Relaxed surfaces of CsHf8N11 (P-3m1)

Miller indices refer to the conventional cell with roughly a = 6.5 Å, c = 9.9 Å. A slab's termination, or an adsorbate's site, needn't be the most stable one. Unless it was free, the lattice is the bulk crystal's, which may come from another functional.

A (0001) slab (2 Cs, 16 Hf and 22 N atoms), relaxed in r2SCAN with the first 16 atoms held:
40
Lattice="6.6069 0 0 -3.3034 5.7217 0 0 0 33.9202" pbc="T T F"
N 1.595 0.921 12.8
N 5.012 0.921 12.8
N 3.303 3.88 12.8
N 0 3.814 13.095
Cs 0 0 15.672
N 3.303 1.907 18.248
N 0 1.841 18.544
N -1.709 4.801 18.544
N 1.709 4.801 18.544
Hf 1.746 1.008 19.179
Hf 4.861 1.008 19.179
Hf 3.303 3.705 19.179
Hf 0 3.814 19.324
N 3.303 0 20.701
N -1.652 2.861 20.701
N 1.652 2.861 20.701
N 3.303 1.907 8.185
N 0 1.857 8.55
N -1.695 4.793 8.55
N 1.695 4.793 8.55
Hf 1.747 1.009 9.086
Hf 4.86 1.009 9.086
Hf 3.303 3.705 9.086
Hf 0 3.814 9.284
N 3.303 0.009 10.664
N 1.659 2.857 10.664
N 4.948 2.857 10.664
Hf 3.303 1.907 12.001
Hf 0 2.018 12.152
Hf -1.556 4.713 12.152
Hf 1.556 4.713 12.152
Hf 3.303 1.907 22.091
Hf 0 2.005 22.159
Hf -1.567 4.719 22.159
Hf 1.567 4.719 22.159
N 1.593 0.92 22.905
N 5.014 0.92 22.905
N 3.303 3.882 22.905
N 0 3.814 23.107
Cs 0 0 25.306
